Relaxed structures from a DFT study of interstitial H near the interface of amorphous HfO2 on amorphous InGaZnO4

They can include metastable forms and reference structures, such as a clean host or a free molecule. Learned potentials proposed many of the starting structures, and made any amorphous part.

A periodic cell (Ga40Hf80In40O320Zn40), relaxed in HSE06:
520
Lattice="11 11 0 -11 11 0 0 0 26.3517" pbc="T T T"
O -4.944 8.421 0.111
O 6.056 8.421 0.111
O -3.1 12.076 0.059
O 7.9 12.076 0.059
In -9.283 9.327 0.243
In 1.717 9.327 0.243
O 4.362 5.735 0.429
O 4.362 16.735 0.429
O -5.812 11.099 0.48
O 5.188 11.099 0.48
Ga 0.863 4.334 0.716
O -7.569 8.289 0.662
O 3.431 8.29 0.662
Ga 0.863 15.334 0.716
In -1.427 2.128 0.909
O -0.607 5.611 0.878
In -1.427 13.128 0.909
O -0.607 16.611 0.878
Zn -5.773 13.036 1.008
Zn 5.227 13.036 1.008
O 0.191 7.977 1.124
O 0.191 18.977 1.124
O -3.33 9.795 1.513
O 7.67 9.795 1.513
Zn -4.032 7.48 1.584
Zn 6.968 7.48 1.584
O -3.814 5.416 1.679
O -3.814 16.416 1.679
In -6.157 9.569 1.809
In 4.843 9.569 1.809
In -1.298 9.532 1.871
O -10.258 10.298 1.859
O 0.742 10.298 1.859
In -9.114 12.038 1.915
In 1.886 12.038 1.915
In -1.298 20.532 1.871
O 0.756 2.837 1.986
O 1.841 5.367 1.98
O 0.756 13.837 1.986
O 1.841 16.367 1.98
Zn -3.73 11.603 2.06
Zn 7.27 11.603 2.06
Ga -1.999 5.51 2.213
In 3.63 6.612 2.191
O -7.358 13.153 2.209
O 3.642 13.153 2.209
Ga -1.999 16.51 2.213
In 3.63 17.612 2.191
O -2.228 7.445 2.314
O -2.228 18.445 2.314
O -4.398 13.42 2.385
O 6.602 13.42 2.385
Ga 0.646 6.766 2.46
Ga 0.646 17.766 2.46
O -1.762 3.671 2.63
O -1.762 14.671 2.63
O -1.749 11.889 2.675
O 9.251 11.889 2.675
O -5.652 7.75 2.774
O 5.348 7.75 2.774
O -7.793 10.444 2.82
O 3.207 10.444 2.82
Zn 2.954 3.786 2.901
Zn 2.954 14.786 2.901
Zn -4.805 15.221 2.916
Zn 6.195 15.221 2.916
O 1.981 7.827 3.109
O 1.981 18.826 3.109
O -5.142 10.841 3.394
O 5.858 10.841 3.394
O 4.502 4.902 3.468
O 4.502 15.902 3.468
O -0.539 5.928 3.629
Ga -9.361 9.617 3.569
Ga 1.639 9.617 3.569
O -0.539 16.928 3.629
Zn -6.759 11.929 3.708
Zn 4.241 11.929 3.708
In 0.101 3.849 3.788
Zn -2.845 13.454 3.841
Zn 8.155 13.454 3.841
In 0.101 14.849 3.788
O -0.716 9.29 3.928
O -0.716 20.29 3.928
O -9.781 11.602 4.101
O 1.219 11.602 4.101
O -3.351 5.985 4.537
In -1.9 7.593 4.517
O -3.351 16.985 4.537
In -1.9 18.593 4.517
O 1.99 4.015 4.583
In -0.809 11.366 4.597
In 10.191 11.366 4.597
O 1.99 15.015 4.583
In -5.219 7.179 4.739
In 5.78 7.179 4.739
Ga -4.161 10.373 4.847
Ga 6.839 10.373 4.847
O 3.674 6.845 4.953
O -3.73 8.639 4.983
O 7.271 8.639 4.983
O -4.217 14.27 5.042
O 6.783 14.27 5.042
O 3.674 17.845 4.953
O -0.791 2.64 5.191
O -2.824 11.656 5.244
O 8.176 11.656 5.244
O -0.791 13.64 5.191
O -8.942 9.431 5.425
O 2.058 9.431 5.425
O -7.256 12.69 5.401
O 3.744 12.69 5.401
In 3.622 4.848 5.548
In 3.622 15.848 5.548
Ga -3.75 4.815 5.899
Ga -3.75 15.815 5.899
Ga -8.004 8.026 6.135
Ga 2.996 8.026 6.135
In -8.983 11.611 6.088
In 2.017 11.611 6.088
Zn -5.563 13.151 6.065
Zn 5.437 13.151 6.065
O -5.372 5.615 6.308
O -5.026 11.079 6.33
O 5.974 11.079 6.33
O -5.372 16.615 6.308
O -1.094 7.492 6.461
O -0.043 10.736 6.498
O -1.094 18.492 6.461
O -0.043 21.736 6.498
O -6.258 8.475 6.729
O 4.742 8.475 6.729
Zn 0.372 8.786 6.76
Zn 0.372 19.786 6.76
Ga -0.367 3.042 6.94
Ga -0.367 14.042 6.94
Ga -3.265 11.965 7.091
Ga 7.735 11.965 7.091
O 0.062 4.755 7.431
O -2.68 4.891 7.403
O 1.807 7.426 7.38
O 0.062 15.755 7.431
O -2.681 15.891 7.403
O 1.807 18.426 7.38
Ga -6.131 10.146 7.474
Ga 4.869 10.146 7.474
O 0.996 1.913 7.597
O 3.284 4.512 7.564
Ga -1.246 6.084 7.585
O 0.996 12.913 7.597
O 3.284 15.512 7.564
Ga -1.246 17.084 7.585
Zn -5.458 6.966 7.729
Zn 5.542 6.966 7.729
O -7.874 10.705 7.702
O 3.126 10.705 7.702
O -4.528 13.236 7.708
O 6.472 13.236 7.708
O -1.808 2.162 7.766
O -1.808 13.162 7.766
Zn 1.734 5.608 8.091
O -2.552 10.587 8.082
O 8.448 10.587 8.082
Zn 1.733 16.608 8.091
In -0.613 11.376 8.434
In 10.387 11.376 8.434
O -3.829 7.287 8.699
O 7.17 7.287 8.699
O 0.583 9.526 8.837
O 0.583 20.526 8.837
In -3.205 3.452 8.927
In -3.205 14.452 8.927
O -5.262 10.409 9.041
O 5.738 10.409 9.041
Zn 2.025 2.258 9.158
Zn 2.025 13.258 9.158
Ga 4.194 4.535 9.254
O 4.497 6.434 9.261
O -0.767 6.659 9.33
In -3.456 9.195 9.274
In 7.544 9.195 9.274
Ga -8.639 9.993 9.255
Ga 2.361 9.993 9.255
Ga 4.194 15.535 9.254
O 4.497 17.434 9.261
O -0.767 17.659 9.33
Zn -5.503 12.388 9.451
Zn 5.497 12.388 9.451
O -7.071 13.685 9.546
O 3.929 13.685 9.546
O -7.383 8.902 10.014
O 3.617 8.902 10.014
O -4.903 15.482 9.996
O 6.097 15.482 9.996
O 2.386 5.394 10.107
Ga -0.115 8.319 10.064
O 2.386 16.395 10.107
Ga -0.115 19.319 10.064
O -8.857 11.467 10.275
O 2.143 11.467 10.275
O -3.831 12.959 10.291
O 7.169 12.959 10.291
O -0.916 11.901 10.393
O 10.084 11.901 10.393
Ga 3.143 7.132 10.544
Ga 3.143 18.132 10.544
O -2.007 3.959 10.612
In -4.687 6.598 10.55
In 6.313 6.598 10.55
O -1.738 9.009 10.598
O -2.007 14.959 10.612
O -1.738 20.009 10.598
Ga -1.394 5.685 10.785
Ga -1.394 16.685 10.785
O 1.35 2.752 10.942
O 1.35 13.752 10.942
O 1.376 7.892 11.068
O -4.533 8.773 11.087
O 6.467 8.773 11.087
Ga -6.1 9.837 11.108
Ga 4.9 9.837 11.108
O 1.376 18.892 11.068
O -5.98 11.664 11.296
O 5.02 11.664 11.296
In -2.675 11.683 11.375
In 8.325 11.683 11.375
Ga 1.692 4.406 11.629
O -2.842 6.431 11.614
Zn -10.361 11.616 11.553
Zn 0.639 11.616 11.553
In -7.627 12.846 11.567
In 3.373 12.846 11.567
Ga 1.691 15.406 11.629
O -2.842 17.431 11.614
Zn -4.227 14.366 11.697
Zn 6.773 14.366 11.697
O -0.015 5.206 11.901
O -6.469 6.731 11.868
O 4.531 6.731 11.868
O -0.015 16.206 11.901
O 3.475 3.917 12.151
O 3.475 14.917 12.151
In -1.145 3.249 12.479
In -2.425 8.45 12.538
In -1.145 14.249 12.479
In -2.425 19.45 12.538
O 0.286 9.954 12.563
O 0.286 20.954 12.563
O -6.768 9.419 12.793
O 4.232 9.419 12.793
Ga 4.449 5.225 12.889
O -3.07 13.178 12.896
O 7.93 13.178 12.896
Ga 4.449 16.225 12.889
Ga 1.041 8.326 12.953
O -2.922 10.511 13.009
O 8.078 10.511 13.009
Ga 1.041 19.326 12.953
O -4.829 15.532 13.15
O 6.172 15.532 13.15
O -0.226 1.572 13.188
O -0.226 12.572 13.188
O -0.622 7.487 13.348
O -8.363 12.029 13.319
O 2.637 12.029 13.319
O -0.622 18.487 13.348
O 1.999 6.706 13.447
O 1.999 17.707 13.447
Zn -5.474 8.277 13.508
Zn 5.526 8.277 13.508
O 1.156 3.922 13.591
O 1.156 14.922 13.591
Zn -3.256 5.802 13.714
Zn -3.256 16.802 13.714
O -3.773 7.642 13.834
O 7.227 7.642 13.834
O -1.617 4.617 13.989
Zn -0.717 10.73 13.952
Zn 10.283 10.73 13.952
O -1.617 15.617 13.989
Hf 0.22 5.734 14.124
Zn -7.74 10.333 14.146
Zn 3.26 10.333 14.146
Hf 0.22 16.734 14.124
Hf 1.429 2.129 14.465
Hf 1.429 13.129 14.465
Hf -3.576 11.978 14.63
Hf 7.424 11.978 14.63
O 4.251 5.526 14.714
O 1.841 8.863 14.739
O 4.251 16.526 14.714
O 1.841 19.863 14.739
O -5.343 13.268 15.084
O 5.657 13.268 15.084
Hf 2.981 7.152 15.264
O -6.287 8.215 15.336
O 4.713 8.215 15.336
Hf 2.982 18.152 15.264
O -2.032 10.898 15.381
O 8.968 10.898 15.381
Hf -5.339 15.247 15.405
Hf 5.661 15.247 15.405
O -10.332 11.323 15.511
O 0.668 11.323 15.511
O -3.66 5.198 15.666
O -4.908 10.838 15.725
O 6.092 10.838 15.725
O -2.56 13.365 15.717
O 8.439 13.365 15.717
O -3.66 16.198 15.666
O 1.642 5.679 15.82
O -8.124 13.623 15.846
O 2.876 13.623 15.846
O 1.642 16.679 15.82
O 0.101 2.796 15.936
O -0.8 6.018 15.909
O 0.101 13.796 15.936
O -0.801 17.018 15.909
O -7.654 10.747 16.054
O 3.346 10.747 16.054
Hf -1.818 4.279 16.194
Hf -1.818 15.279 16.194
Hf -6.476 12.267 16.529
Hf 4.524 12.267 16.529
Hf -0.996 1.164 16.571
Hf -0.996 12.164 16.571
Hf -9.687 9.743 16.715
Hf 1.313 9.743 16.715
Hf -5.156 9.044 16.784
Hf 5.844 9.044 16.784
O -3.484 8.048 16.94
O 7.516 8.048 16.94
O 2.402 7.865 17.135
O -0.193 8.264 17.133
O 2.402 18.865 17.135
O -0.193 19.264 17.133
O -5.611 15.294 17.341
O 5.389 15.294 17.341
Hf 0.596 6.414 17.439
Hf 0.596 17.414 17.439
Hf 1.762 3.353 17.48
Hf 1.762 14.353 17.48
O -0.12 4.343 17.652
O -0.12 15.343 17.652
O -0.515 10.609 17.808
O 10.485 10.609 17.808
O -5.902 7.418 17.922
O 5.098 7.418 17.922
O -2.692 4.625 17.959
O -5.15 12.477 18.044
O 5.85 12.477 18.044
O -2.692 15.625 17.959
Hf -1.955 8.757 18.139
Hf -1.955 19.757 18.139
Hf -4.253 6.114 18.164
Hf -4.253 17.114 18.164
O -1.665 1.976 18.298
O -1.665 12.976 18.298
O -7.527 13.287 18.259
O 3.473 13.287 18.259
O -8.742 10.268 18.352
O 2.259 10.268 18.352
O 2.099 5.152 18.547
O -5.898 9.931 18.519
O 5.102 9.931 18.519
O 2.099 16.152 18.547
O -3.04 10.402 18.556
O 7.96 10.402 18.556
O 1.035 1.987 18.662
O 1.035 12.987 18.662
Hf -7.455 8.509 19.017
Hf 3.545 8.509 19.017
O -2.872 7.191 19.209
Hf -5.782 14.217 19.155
Hf 5.218 14.217 19.155
O -2.872 18.191 19.209
Hf -1.172 3.766 19.3
O -0.411 6.143 19.32
Hf -1.172 14.766 19.3
O -0.411 17.143 19.32
Hf -1.321 11.405 19.642
Hf 9.679 11.405 19.642
O -5.16 5.295 19.706
O 1.67 7.777 19.691
Hf -4.686 11.257 19.746
Hf 6.314 11.257 19.746
Hf -8.44 11.846 19.683
Hf 2.56 11.846 19.683
O -5.16 16.295 19.706
O 1.67 18.777 19.691
O -1.012 8.992 19.964
O -1.012 19.992 19.964
O -4.163 13.509 20.176
O 6.837 13.509 20.176
Hf 1.376 5.773 20.367
O -6.442 12.277 20.371
O 4.557 12.277 20.371
Hf 1.376 16.773 20.367
O -2.362 4.767 20.535
O -2.362 15.767 20.535
O -8.001 9.928 20.615
O 2.999 9.928 20.615
O -10.469 11.176 20.613
O 0.531 11.176 20.613
O -1.285 2.188 20.745
O 0.417 4.039 20.721
O -6.738 7.601 20.662
O 4.262 7.601 20.662
O -1.285 13.188 20.745
O 0.417 15.039 20.721
O -6.826 14.831 20.795
O 4.174 14.831 20.795
Hf -1.743 6.673 20.915
O -2.89 11.169 20.917
O 8.11 11.169 20.917
Hf -1.743 17.673 20.915
Hf 0.802 9.129 21.035
Hf 0.802 20.129 21.035
O -5.008 9.924 21.441
O 5.992 9.924 21.441
O -8.725 13.003 21.385
O 2.275 13.003 21.385
Hf 4.668 5.724 21.595
Hf 4.667 16.724 21.595
Hf -3.48 3.558 21.743
O 0.16 7.032 21.742
Hf -3.48 14.558 21.743
O 0.16 18.032 21.742
Hf 0.385 2.238 21.869
O -3.076 7.827 21.868
Hf 0.385 13.238 21.869
O -3.076 18.828 21.868
O 2.542 5.931 21.979
O 2.543 16.931 21.979
O -4.494 5.221 22.288
Hf -6.811 9.228 22.252
Hf 4.189 9.228 22.252
Hf -6.874 13.334 22.322
Hf 4.126 13.334 22.322
O -4.494 16.221 22.288
Hf -3.095 9.778 22.387
Hf 7.905 9.778 22.387
O 2.082 8.689 22.599
O -0.925 9.559 22.571
O 2.082 19.689 22.599
O -0.925 20.559 22.571
O -6.958 11.23 22.845
O 4.042 11.23 22.845
O -2.055 5.63 22.855
O -4.838 13.435 22.89
O 6.162 13.435 22.89
O -2.055 16.63 22.855
O -5.912 7.393 23.089
O 5.088 7.393 23.089
O -2.28 2.89 23.231
O 4.144 4.288 23.212
O -2.28 13.89 23.231
O 4.145 15.288 23.212
Hf 1.535 6.964 23.441
Hf 1.535 17.964 23.441
O 0.604 0.82 23.453
O 0.402 3.391 23.524
O 0.604 11.82 23.453
O 0.402 14.391 23.524
Hf -3.754 6.733 23.563
Hf -3.754 17.733 23.563
O -2.488 11.12 24.012
O 8.512 11.12 24.012
O -3.752 8.776 24.109
O 7.248 8.775 24.109
Hf -1.311 4.419 24.331
O -7.747 13.114 24.298
O 3.253 13.114 24.298
Hf -1.311 15.419 24.331
Hf -0.6 10.417 24.37
Hf 10.4 10.417 24.37
O -7.029 9.274 24.5
O 3.971 9.274 24.5
O 0.095 6.025 24.583
O -4.878 11.324 24.588
O 6.122 11.324 24.588
Hf -3.67 12.993 24.565
Hf 7.33 12.993 24.565
O 0.095 17.025 24.583
O 2.956 6.35 24.692
O 2.956 17.35 24.692
O -5.111 5.86 24.892
O 0.622 8.636 24.892
Hf -6.874 11.244 24.872
Hf 4.126 11.244 24.872
O -5.111 16.86 24.892
O 0.622 19.636 24.892
Hf 1.198 2.065 24.998
Hf 1.198 13.065 24.998
Hf 3.985 4.366 25.174
O -2.503 6.374 25.247
Hf 3.985 15.366 25.174
O -2.503 17.374 25.247
Hf -6.421 7.433 25.315
Hf 4.579 7.433 25.315
O -2.788 3.63 25.553
O -2.788 14.63 25.553
Hf -3.716 10.031 25.783
Hf 7.284 10.031 25.783
O -5.458 14.096 25.756
O 5.542 14.096 25.756
O -0.196 0.8 25.921
O -0.279 3.334 25.932
Hf -0.839 7.279 25.851
O -1.693 9.249 25.882
O -0.196 11.8 25.921
O -0.279 14.334 25.932
Hf -0.839 18.279 25.851
O -1.693 20.249 25.882
O 2.242 3.698 25.997
O 2.242 14.698 25.997
O -8.618 11.379 26.122
O 2.382 11.379 26.122
Zn -4.178 4.805 26.238
Zn -4.178 15.805 26.238
